Relaxed structures from a DFT study of Si substituting for Al at the coincidence interface of NiAl(110) with Ru(0001)

They can include metastable forms and reference structures, such as a clean host or a free molecule. Learned potentials proposed many of the starting structures, and made any amorphous part.

A periodic cell (Al55Ni56Ru60Si), relaxed in r2SCAN with the first 31 atoms held:
172
Lattice="0 8.0993 0 -11.4542 -4.0497 0 -1.27 0 22.9982" pbc="T T T"
Ru -9.828 -2.694 18.972
Ru -12.131 -1.323 18.952
Ru -7.493 -1.332 18.971
Ru -9.79 0.001 18.965
Ru -5.289 0.001 19.039
Ru -12.131 1.324 18.952
Ru -7.493 1.334 18.971
Ru -2.93 1.272 18.964
Ru -9.828 2.695 18.972
Ru -5.188 2.766 18.962
Ru -12.036 4.05 19.011
Ru -7.566 4.05 18.987
Ru -5.188 5.334 18.962
Ru -2.93 6.829 18.964
Ru -2.924 4.05 19.089
Al -11.429 -2.161 21.174
Al -8.602 -2.043 21.175
Ni -7.287 0.001 21.225
Ni -4.118 0.001 21.246
Ni -1.669 0.001 21.24
Al -5.777 1.871 21.181
Al -8.602 2.044 21.175
Al -11.429 2.162 21.174
Al -2.874 2.252 21.186
Ni -9.928 4.05 21.223
Ni -4.55 4.05 21.21
Ni -1.196 4.05 21.193
Al -2.874 5.849 21.186
Al -5.777 6.229 21.181
Ni -10.062 0.001 21.402
Ni -7.091 4.05 21.38
Ni -8.767 -2.046 0.237
Ni -5.887 -2.005 0.239
Al -4.443 0.001 0.221
Ni -8.766 2.048 0.237
Ni -5.887 2.008 0.24
Ni -3.031 2.036 0.209
Ni -0.175 2.038 0.207
Al -10.22 4.05 0.207
Al -1.603 4.05 0.218
Ni -3.029 6.066 0.21
Ni -0.177 6.065 0.206
Al -10.206 0.002 0.3
Al -7.324 0.001 0.279
Al -1.607 0.002 0.307
Al -7.318 4.051 0.266
Al -4.451 4.052 0.316
Al -10.196 -2.029 2.266
Al -7.323 -2.025 2.276
Ni -8.757 0.002 2.284
Ni -5.879 0.001 2.267
Ni -3.036 0.001 2.292
Ni -0.165 0.002 2.289
Al -10.196 2.032 2.266
Al -7.322 2.027 2.276
Al -4.455 2.023 2.279
Al -1.601 2.026 2.267
Ni -8.766 4.051 2.264
Ni -5.894 4.051 2.299
Ni -3.016 4.051 2.287
Ni -0.184 4.051 2.275
Al -4.455 6.079 2.278
Al -1.601 6.076 2.267
Ni -11.62 -2.027 4.295
Ni -8.754 -2.019 4.294
Al -10.192 0 4.288
Al -7.309 0 4.303
Al -4.468 0 4.314
Al -1.586 0 4.321
Ni -11.621 2.027 4.295
Ni -8.755 2.019 4.293
Ni -5.893 2.035 4.312
Ni -3.022 2.02 4.311
Al -10.182 4.05 4.308
Al -7.343 4.049 4.319
Al -4.448 4.05 4.31
Al -1.597 4.05 4.302
Ni -5.893 6.064 4.311
Ni -3.022 6.08 4.312
Al -10.188 -2.011 6.313
Al -7.33 -2.029 6.335
Ni -11.626 -0.001 6.31
Ni -8.751 -0.001 6.302
Ni -3.032 -0.002 6.329
Al -10.188 2.009 6.312
Al -7.33 2.026 6.334
Al -4.45 2.019 6.341
Al -1.584 2.021 6.341
Ni -5.883 4.048 6.317
Ni -2.998 4.048 6.336
Al -4.45 6.077 6.34
Al -1.584 6.076 6.341
Ni -5.894 -0.002 6.366
Ni -11.558 4.048 6.387
Ni -8.816 4.048 6.405
Al -10.192 -0.002 8.285
Al -1.601 -0.003 8.297
Al -7.303 4.048 8.315
Al -4.438 4.046 8.313
Ni -11.576 -2.075 8.394
Ni -8.802 -2.102 8.373
Al -7.359 -0.002 8.352
Al -4.425 0 8.404
Ni -5.886 1.997 8.366
Ni -3.005 2.04 8.394
Ni -11.573 2.071 8.395
Ni -8.802 2.097 8.372
Si -10.201 4.049 8.402
Al -1.559 4.049 8.384
Ni -5.883 6.099 8.366
Ni -3.009 6.056 8.393
Ni -8.858 -0.003 10.25
Ni -5.881 4.046 10.194
Ni -8.638 4.05 10.342
Ni -11.753 4.05 10.312
Al -10.142 -2.191 10.429
Al -7.304 -1.979 10.418
Ni -11.357 0.002 10.385
Ni -5.962 0 10.364
Ni -2.784 0.002 10.351
Al -4.481 1.914 10.426
Al -7.307 1.975 10.419
Al -10.14 2.192 10.429
Al -1.588 2.245 10.411
Ni -3.234 4.05 10.402
Al -1.591 5.858 10.409
Al -4.481 6.184 10.427
Ru -10.499 4.053 12.549
Ru -1.409 4.055 12.521
Ru -5.952 -1.35 12.623
Ru -10.575 -1.271 12.646
Ru -8.188 0.005 12.603
Ru -3.732 0.006 12.614
Ru -10.575 1.278 12.647
Ru -1.375 1.282 12.635
Ru -5.952 1.358 12.624
Ru -8.283 2.737 12.626
Ru -3.637 2.716 12.64
Ru -5.959 4.057 12.64
Ru -8.283 5.371 12.626
Ru -3.637 5.389 12.643
Ru -1.374 6.824 12.633
Ru -9.805 -2.691 14.736
Ru -12.099 -1.349 14.719
Ru -7.506 -1.349 14.735
Ru -9.769 0.004 14.727
Ru -2.925 1.344 14.72
Ru -12.098 1.354 14.719
Ru -7.505 1.356 14.738
Ru -9.806 2.697 14.736
Ru -5.208 2.713 14.727
Ru -7.506 4.055 14.714
Ru -5.208 5.394 14.731
Ru -2.925 6.762 14.718
Ru -5.235 0.004 14.751
Ru -12.067 4.052 14.774
Ru -2.927 4.051 14.775
Ru -3.707 0.001 16.835
Ru -10.538 4.051 16.843
Ru -1.394 4.052 16.817
Ru -5.966 -1.356 16.861
Ru -10.559 -1.338 16.872
Ru -8.255 0 16.876
Ru -10.559 1.34 16.874
Ru -1.388 1.344 16.882
Ru -5.964 1.359 16.861
Ru -8.267 2.703 16.862
Ru -3.671 2.698 16.878
Ru -5.994 4.05 16.885
Ru -8.267 5.398 16.864
Ru -3.67 5.404 16.878
Ru -1.388 6.758 16.88

A slab (Al55Ni56Ru60Si), relaxed in r2SCAN with the first 31 atoms held:
172
Lattice="0 8.0993 0 -11.4542 -4.0497 0 0 0 33.82" pbc="T T F"
Ru -9.828 -2.691 12.832
Ru -7.493 -1.33 12.831
Ru -9.79 0.003 12.825
Ru -7.493 1.337 12.831
Ru -2.93 1.274 12.824
Ru -9.828 2.698 12.832
Ru -0.677 2.729 12.812
Ru -5.188 2.769 12.822
Ru -7.566 4.053 12.847
Ru -5.188 5.337 12.822
Ru -0.677 5.376 12.812
Ru -2.93 6.832 12.824
Ru -5.289 0.003 12.898
Ru -0.582 0.003 12.871
Ru -2.924 4.053 12.949
Al -11.429 -2.158 15.034
Al -8.602 -2.04 15.035
Al -5.777 -1.868 15.041
Al -5.777 1.874 15.041
Al -8.602 2.047 15.035
Al -11.429 2.165 15.034
Al -2.874 2.255 15.046
Al -2.874 5.851 15.046
Ni -7.287 0.003 15.085
Ni -4.118 0.003 15.106
Ni -1.669 0.003 15.1
Ni -9.928 4.053 15.083
Ni -4.55 4.053 15.07
Ni -1.196 4.053 15.053
Ni -7.091 4.053 15.24
Ni -10.062 0.003 15.262
Ru -8.252 -2.7 6.513
Ru -5.961 -1.351 6.513
Ru -10.545 -1.344 6.512
Ru -8.248 0.006 6.511
Ru -3.679 0.005 6.515
Ru -10.545 1.349 6.512
Ru -5.961 1.356 6.514
Ru -1.383 1.355 6.515
Ru -8.253 2.705 6.512
Ru -3.672 2.697 6.515
Ru -10.537 4.054 6.504
Ru -5.963 4.055 6.519
Ru -1.384 4.055 6.509
Ru -3.672 5.409 6.515
Ru -1.383 6.751 6.515
Ru -9.795 -2.694 8.586
Ru -7.506 -1.348 8.592
Ru -9.793 0.002 8.574
Ru -5.219 0.002 8.579
Ru -0.631 0.002 8.587
Ru -7.506 1.353 8.593
Ru -2.922 1.353 8.585
Ru -9.796 2.698 8.586
Ru -5.214 2.705 8.591
Ru -0.631 2.7 8.581
Ru -7.505 4.052 8.574
Ru -2.928 4.052 8.588
Ru -5.214 5.399 8.594
Ru -0.631 5.405 8.581
Ru -2.923 6.752 8.584
Ru -8.268 -2.701 10.733
Ru -10.56 -1.337 10.742
Ru -5.967 -1.349 10.73
Ru -8.264 0.003 10.732
Ru -3.708 0.003 10.7
Ru -10.56 1.342 10.741
Ru -1.39 1.345 10.745
Ru -5.967 1.355 10.729
Ru -8.268 2.706 10.734
Ru -3.672 2.701 10.743
Ru -10.547 4.052 10.7
Ru -5.995 4.053 10.741
Ru -1.402 4.053 10.681
Ru -3.672 5.404 10.742
Ru -1.39 6.759 10.745
Ni -10.041 -2.045 17.093
Ni -7.16 -2.002 17.095
Al -8.6 0.003 17.136
Al -5.716 0.003 17.073
Al -0.038 0.003 17.058
Ni -7.16 2.008 17.096
Ni -4.301 2.038 17.065
Ni -1.45 2.038 17.063
Ni -10.041 2.052 17.093
Al -8.59 4.053 17.119
Al -2.875 4.053 17.076
Ni -4.301 6.069 17.066
Ni -1.45 6.068 17.063
Al -2.881 0.004 17.159
Al -5.723 4.053 17.171
Al -0.026 4.053 17.158
Al -8.6 -2.022 19.129
Al -5.73 -2.019 19.129
Ni -10.035 0.004 19.141
Ni -7.154 0.003 19.116
Ni -4.314 0.004 19.136
Ni -1.44 0.004 19.127
Al -8.599 2.029 19.129
Al -5.731 2.026 19.13
Al -2.876 2.03 19.123
Al -0.018 2.025 19.123
Ni -10.042 4.053 19.104
Ni -7.167 4.054 19.146
Ni -4.292 4.053 19.14
Ni -1.459 4.054 19.137
Al -2.877 6.077 19.122
Al -0.018 6.082 19.123
Al -0.008 0.003 21.147
Ni -10.031 2.025 21.15
Ni -10.032 -2.018 21.152
Ni -7.167 -2.024 21.158
Al -8.593 0.004 21.152
Al -5.74 0.004 21.162
Al -2.878 0.004 21.153
Ni -7.166 2.032 21.161
Ni -4.307 2.028 21.161
Ni -1.446 2.027 21.156
Al -8.605 4.054 21.151
Al -5.735 4.054 21.164
Al -2.877 4.053 21.163
Al -0.015 4.054 21.153
Ni -4.307 6.079 21.165
Ni -1.447 6.08 21.152
Al -8.604 -2.021 23.177
Al -5.742 -2.021 23.183
Ni -10.027 0.006 23.182
Ni -7.171 0.004 23.199
Ni -4.306 0.003 23.199
Ni -1.446 0.001 23.178
Al -8.603 2.028 23.177
Al -5.735 2.028 23.183
Al -2.873 2.028 23.18
Al -0.011 2.028 23.164
Ni -10.028 4.051 23.179
Ni -7.174 4.053 23.201
Ni -4.304 4.054 23.203
Ni -1.448 4.056 23.185
Al -2.872 6.079 23.181
Al -0.011 6.078 23.162
Ni -10.045 -2.021 25.185
Ni -7.184 -2.022 25.192
Al -8.614 0.003 25.223
Al -5.739 0.003 25.224
Al -2.862 0.004 25.222
Al -0.011 0.011 25.174
Ni -10.055 2.028 25.197
Ni -7.172 2.029 25.184
Ni -4.293 2.028 25.193
Ni -1.43 2.029 25.188
Al -0.01 4.046 25.176
Al -8.614 4.053 25.224
Al -5.739 4.053 25.223
Al -2.863 4.053 25.228
Ni -4.305 6.078 25.186
Ni -1.421 6.077 25.197
Ni -1.377 -0.058 27.131
Ni -7.184 0.003 27.129
Ni -4.292 0.004 27.129
Ni -10.099 0.064 27.133
Ni -10.1 3.992 27.13
Ni -7.181 4.054 27.131
Ni -4.298 4.052 27.132
Ni -1.374 4.114 27.133
Si -0.011 6.078 27.181
Al -8.632 -2.022 27.299
Al -5.746 -2.02 27.305
Al -8.591 2.029 27.297
Al -5.732 2.027 27.306
Al -2.844 2.028 27.299
Al -0.011 2.028 27.303
Al -2.885 6.078 27.297

A slab (Al55Ni56Ru60Si), relaxed in r2SCAN with the first 31 atoms held:
172
Lattice="0 8.0993 0 -11.4542 -4.0497 0 0 0 33.82" pbc="T T F"
Ru -9.828 -2.691 12.832
Ru -7.493 -1.33 12.831
Ru -9.79 0.003 12.825
Ru -7.493 1.337 12.831
Ru -2.93 1.274 12.824
Ru -9.828 2.698 12.832
Ru -0.677 2.729 12.812
Ru -5.188 2.769 12.822
Ru -7.566 4.053 12.847
Ru -5.188 5.337 12.822
Ru -0.677 5.376 12.812
Ru -2.93 6.832 12.824
Ru -5.289 0.003 12.898
Ru -0.582 0.003 12.871
Ru -2.924 4.053 12.949
Al -11.429 -2.158 15.034
Al -8.602 -2.04 15.035
Al -5.777 -1.868 15.041
Al -5.777 1.874 15.041
Al -8.602 2.047 15.035
Al -11.429 2.165 15.034
Al -2.874 2.255 15.046
Al -2.874 5.851 15.046
Ni -7.287 0.003 15.085
Ni -4.118 0.003 15.106
Ni -1.669 0.003 15.1
Ni -9.928 4.053 15.083
Ni -4.55 4.053 15.07
Ni -1.196 4.053 15.053
Ni -7.091 4.053 15.24
Ni -10.062 0.003 15.262
Ru -8.252 -2.7 6.514
Ru -5.961 -1.351 6.515
Ru -10.545 -1.344 6.513
Ru -8.248 0.006 6.512
Ru -3.679 0.005 6.517
Ru -10.545 1.349 6.513
Ru -5.961 1.357 6.516
Ru -1.383 1.355 6.516
Ru -8.253 2.706 6.513
Ru -3.672 2.697 6.516
Ru -10.538 4.054 6.505
Ru -5.963 4.055 6.52
Ru -1.384 4.055 6.51
Ru -3.672 5.409 6.516
Ru -1.383 6.751 6.516
Ru -9.795 -2.693 8.587
Ru -7.506 -1.348 8.593
Ru -9.793 0.002 8.575
Ru -5.219 0.002 8.581
Ru -0.631 0.003 8.588
Ru -7.506 1.353 8.594
Ru -2.922 1.353 8.587
Ru -9.796 2.698 8.586
Ru -5.214 2.705 8.592
Ru -0.631 2.7 8.582
Ru -7.505 4.052 8.575
Ru -2.928 4.052 8.589
Ru -5.214 5.4 8.595
Ru -0.631 5.406 8.582
Ru -2.923 6.752 8.585
Ru -8.268 -2.701 10.734
Ru -10.56 -1.337 10.742
Ru -5.967 -1.349 10.731
Ru -8.264 0.003 10.733
Ru -3.708 0.003 10.701
Ru -10.56 1.343 10.742
Ru -1.39 1.345 10.745
Ru -5.967 1.355 10.73
Ru -8.268 2.706 10.734
Ru -3.672 2.701 10.744
Ru -10.547 4.052 10.7
Ru -5.995 4.053 10.741
Ru -1.402 4.053 10.681
Ru -3.672 5.404 10.743
Ru -1.39 6.759 10.746
Ni -10.043 -2.045 17.095
Ni -7.158 -2.002 17.096
Al -8.6 0.003 17.133
Al -5.714 0.003 17.072
Al -0.039 0.003 17.059
Ni -7.158 2.008 17.096
Ni -4.299 2.037 17.066
Ni -1.451 2.038 17.063
Ni -10.042 2.051 17.095
Al -8.59 4.053 17.12
Al -2.875 4.053 17.077
Ni -4.298 6.068 17.066
Ni -1.451 6.068 17.063
Al -2.879 0.003 17.16
Al -5.721 4.053 17.172
Al -0.028 4.053 17.156
Al -8.601 -2.023 19.124
Al -5.727 -2.02 19.128
Ni -10.04 0.003 19.134
Ni -7.153 0.003 19.109
Ni -4.31 0.003 19.136
Ni -1.438 0.003 19.131
Al -8.601 2.029 19.125
Al -5.727 2.026 19.128
Al -2.874 2.029 19.127
Al -0.021 2.024 19.122
Ni -10.046 4.053 19.11
Ni -4.289 4.053 19.143
Ni -1.458 4.053 19.137
Al -2.874 6.077 19.127
Al -0.021 6.082 19.122
Ni -7.167 4.053 19.15
Ni -10.036 -2.019 21.141
Ni -7.168 -2.025 21.145
Al -8.597 0.003 21.141
Ni -10.036 2.025 21.142
Ni -7.168 2.032 21.145
Al -5.739 0.003 21.155
Al -2.876 0.003 21.157
Al 0 0.003 21.164
Ni -4.307 2.03 21.163
Ni -1.438 2.023 21.162
Al -8.609 4.053 21.156
Al -5.742 4.053 21.171
Al -2.869 4.053 21.167
Al -0.014 4.053 21.155
Ni -4.307 6.075 21.164
Ni -1.438 6.082 21.16
Al -8.602 -2.004 23.146
Al -8.602 2.011 23.147
Al -5.747 -2.026 23.177
Ni -10.032 0.003 23.188
Ni -7.171 0.003 23.186
Ni -4.318 0.003 23.195
Ni -1.441 0.003 23.189
Al -5.747 2.032 23.177
Al -2.873 2.027 23.177
Al -0.001 2.024 23.175
Ni -9.988 4.053 23.244
Ni -7.217 4.053 23.246
Ni -4.303 4.053 23.194
Ni -1.429 4.053 23.2
Al -2.873 6.078 23.177
Al -0.001 6.082 23.175
Ni -9.985 -2.068 25.179
Ni -7.217 -2.07 25.179
Al -11.442 0.003 25.208
Al -8.601 0.003 25.207
Al -5.76 0.004 25.207
Al -2.88 0.004 25.207
Al -0.031 0.004 25.206
Ni -4.312 2.026 25.18
Ni -1.435 2.03 25.182
Ni -9.986 2.075 25.18
Ni -7.218 2.077 25.18
Si -8.602 4.053 25.193
Al -5.717 4.053 25.205
Al -2.867 4.053 25.213
Ni -4.311 6.08 25.182
Ni -1.435 6.076 25.181
Ni -9.969 4.053 27.045
Ni -7.231 4.053 27.046
Ni -10.026 0.004 27.125
Ni -7.177 0.003 27.124
Ni -4.321 0.004 27.113
Ni -1.449 0.004 27.118
Ni -4.303 4.053 27.12
Ni -1.423 4.054 27.116
Al -11.451 -2.03 27.287
Al -8.602 -2.005 27.342
Al -5.751 -2.029 27.286
Al -11.452 2.038 27.287
Al -8.6 2.012 27.343
Al -5.75 2.036 27.286
Al -2.874 2.029 27.299
Al -2.874 6.078 27.3

A slab (Al55Ni56Ru60Si), relaxed in r2SCAN with the first 31 atoms held:
172
Lattice="0 8.0993 0 -11.4542 -4.0497 0 0 0 33.82" pbc="T T F"
Ru -9.828 -2.691 12.832
Ru -7.493 -1.33 12.831
Ru -9.79 0.003 12.825
Ru -7.493 1.337 12.831
Ru -2.93 1.274 12.824
Ru -9.828 2.698 12.832
Ru -0.677 2.729 12.812
Ru -5.188 2.769 12.822
Ru -7.566 4.053 12.847
Ru -5.188 5.337 12.822
Ru -0.677 5.376 12.812
Ru -2.93 6.832 12.824
Ru -5.289 0.003 12.898
Ru -0.582 0.003 12.871
Ru -2.924 4.053 12.949
Al -11.429 -2.158 15.034
Al -8.602 -2.04 15.035
Al -5.777 -1.868 15.041
Al -5.777 1.874 15.041
Al -8.602 2.047 15.035
Al -11.429 2.165 15.034
Al -2.874 2.255 15.046
Al -2.874 5.851 15.046
Ni -7.287 0.003 15.085
Ni -4.118 0.003 15.106
Ni -1.669 0.003 15.1
Ni -9.928 4.053 15.083
Ni -4.55 4.053 15.07
Ni -1.196 4.053 15.053
Ni -7.091 4.053 15.24
Ni -10.062 0.003 15.262
Si -9.799 2.707 4.784
Ru -8.241 -2.676 6.517
Ru -5.954 -1.35 6.514
Ru -10.546 -1.346 6.514
Ru -8.237 -0.017 6.517
Ru -3.668 0.005 6.513
Ru -10.596 1.267 6.457
Ru -5.955 1.354 6.515
Ru -1.388 1.361 6.519
Ru -8.151 2.7 6.46
Ru -3.688 2.698 6.514
Ru -1.391 4.049 6.51
Ru -10.594 4.139 6.452
Ru -5.957 4.055 6.518
Ru -3.665 5.406 6.514
Ru -1.411 6.754 6.519
Ru -9.791 -2.692 8.592
Ru -7.502 -1.348 8.577
Ru -9.79 0.005 8.579
Ru -5.215 0 8.58
Ru -0.632 0.001 8.59
Ru -7.509 1.35 8.595
Ru -2.927 1.356 8.585
Ru -9.793 2.699 8.579
Ru -5.216 2.706 8.597
Ru -0.63 2.702 8.591
Ru -7.509 4.058 8.574
Ru -2.932 4.051 8.585
Ru -5.211 5.403 8.594
Ru -0.629 5.41 8.582
Ru -2.924 6.751 8.578
Ru -8.266 -2.7 10.745
Ru -10.56 -1.337 10.74
Ru -5.97 -1.35 10.734
Ru -8.262 0.004 10.744
Ru -3.708 0.003 10.701
Ru -10.558 1.348 10.737
Ru -1.391 1.345 10.743
Ru -5.967 1.353 10.728
Ru -8.272 2.707 10.73
Ru -3.671 2.702 10.743
Ru -10.544 4.049 10.696
Ru -5.995 4.054 10.74
Ru -1.403 4.054 10.68
Ru -3.671 5.405 10.744
Ru -1.388 6.759 10.754
Ni -10.041 -2.048 17.091
Ni -7.159 -2.004 17.095
Al -8.601 0.001 17.135
Al -5.716 0.002 17.073
Al -0.038 0.001 17.057
Ni -10.041 2.049 17.094
Ni -7.162 2.007 17.099
Ni -4.3 2.036 17.065
Ni -1.449 2.037 17.061
Al -8.591 4.052 17.118
Al -2.873 4.052 17.075
Ni -4.3 6.067 17.07
Ni -1.449 6.067 17.064
Al -2.878 0.002 17.158
Al -5.722 4.051 17.171
Al -0.025 4.052 17.156
Al -8.605 -2.024 19.127
Al -5.729 -2.021 19.129
Ni -10.04 0.002 19.139
Ni -7.158 0 19.113
Ni -4.31 0.002 19.133
Ni -1.434 0 19.124
Al -8.605 2.026 19.134
Al -5.732 2.024 19.129
Al -2.87 2.027 19.121
Al -0.018 2.022 19.121
Ni -10.047 4.049 19.102
Ni -7.172 4.052 19.142
Ni -4.286 4.05 19.136
Ni -1.454 4.053 19.135
Al -2.87 6.075 19.127
Al -0.017 6.079 19.128
Ni -7.174 -2.027 21.147
Ni -10.039 -2.02 21.15
Al -8.602 0.003 21.152
Al -5.739 0.001 21.152
Al -2.867 0 21.152
Al -0.008 0 21.153
Ni -10.039 2.023 21.169
Ni -7.175 2.03 21.158
Ni -4.299 2.025 21.151
Ni -1.437 2.024 21.155
Al -8.614 4.05 21.151
Al -5.734 4.051 21.153
Al -2.866 4.052 21.163
Al -0.013 4.052 21.159
Ni -4.297 6.076 21.162
Ni -1.438 6.077 21.172
Al -8.604 -2.024 23.16
Al -5.741 -2.024 23.164
Ni -10.045 0.005 23.2
Ni -7.175 0.004 23.181
Ni -4.301 -0.002 23.181
Ni -1.427 -0.003 23.196
Al -8.618 2.026 23.189
Al -5.735 2.026 23.164
Al -2.871 2.025 23.163
Al -0.01 2.025 23.179
Ni -10.046 4.047 23.197
Ni -7.176 4.048 23.182
Ni -4.301 4.053 23.184
Ni -1.427 4.054 23.203
Al -2.856 6.076 23.193
Al -0.01 6.076 23.206
Ni -10.026 -2.024 25.158
Ni -7.174 -2.025 25.172
Al -8.594 0.001 25.19
Al -5.738 0.001 25.193
Al -2.88 0 25.189
Ni -10.049 2.025 25.242
Ni -7.161 2.026 25.17
Ni -4.302 2.025 25.173
Ni -1.448 2.026 25.159
Al -8.594 4.049 25.189
Al -5.738 4.05 25.194
Al -2.881 4.051 25.192
Ni -4.315 6.075 25.171
Ni -1.425 6.075 25.242
Al -0.009 4.061 25.262
Al -0.01 8.09 25.261
Ni -9.932 -0.032 27.106
Ni -7.156 0.002 27.111
Ni -4.319 -0.001 27.111
Ni -1.542 0.032 27.104
Ni -7.156 4.05 27.112
Ni -1.543 4.018 27.105
Ni -9.93 4.083 27.103
Ni -4.32 4.05 27.113
Al -8.587 -2.024 27.309
Al -5.742 -2.024 27.296
Al -8.581 2.025 27.289
Al -5.734 2.025 27.296
Al -2.887 2.024 27.308
Al -0.01 2.025 27.258
Al -2.894 6.075 27.288
